Relaxed crystal structures

CePt2B (P6222), relaxed in PBE:
{"group": "P6_222", "cell": {"a": 5.478, "c": 7.986}, "sites": [["Ce", "3c", 0.5, 0, 0], ["Pt", "6i", 0.1527, 0.3054, 0], ["B", "3d", 0.5, 0, 0.5]]}

CePt3B (P4mm), relaxed in PBE:
{"group": "P4mm", "cell": {"a": 3.988, "c": 5.187}, "sites": [["Ce", "1b", 0.5, 0.5, 0], ["Pt", "2c", 0.5, 0, 0.531], ["Pt", "1a", 0, 0, 0.1358], ["B", "1a", 0, 0, 0.7258]]}

CeIrPtB2 (Fdd2), relaxed in PBE:
{"group": "Fdd2", "cell": {"a": 6.101, "b": 9.485, "c": 10.579}, "sites": [["Ce", "8a", 0, 0, 0], ["Ir", "8a", 0, 0, 0.3716], ["Pt", "8a", 0, 0, 0.6323], ["B", "16b", -0.0132, 0.3171, -0.0037]]}

CePt4B (P6/mmm), relaxed in PBE:
{"group": "P6/mmm", "cell": {"a": 5.478, "c": 7.709}, "sites": [["Ce", "1a", 0, 0, 0], ["Ce", "1b", 0, 0, 0.5], ["Pt", "2c", "1/3", "2/3", 0], ["Pt", "6i", 0.5, 0, 0.3002], ["B", "2d", "1/3", "2/3", 0.5]]}

CeIr2B (P6222), relaxed in PBE:
{"group": "P6_222", "cell": {"a": 5.537, "c": 7.376}, "sites": [["Ce", "3c", 0.5, 0, 0], ["Ir", "6i", 0.1423, 0.2846, 0], ["B", "3d", 0.5, 0, 0.5]]}

CeIrPtB (P3212), relaxed in PBE:
{"group": "P3_212", "cell": {"a": 5.474, "c": 7.76}, "sites": [["Ce", "3a", 0.5009, 0.4991, "2/3"], ["Ir", "3a", 0.1487, 0.8513, "2/3"], ["Pt", "3a", 0.8522, 0.1478, "2/3"], ["B", "3b", 0.4859, 0.5141, "1/6"]]}

LuIr2B (P6222), relaxed in PBE:
{"group": "P6_222", "cell": {"a": 5.351, "c": 7.494}, "sites": [["Lu", "3c", 0.5, 0, 0], ["Ir", "6i", 0.1429, 0.2858, 0], ["B", "3d", 0.5, 0, 0.5]]}

SmIr2B (P6222), relaxed in PBE:
{"group": "P6_222", "cell": {"a": 5.51, "c": 7.453}, "sites": [["Sm", "3c", 0.5, 0, 0], ["Ir", "6i", 0.142, 0.284, 0], ["B", "3d", 0.5, 0, 0.5]]}
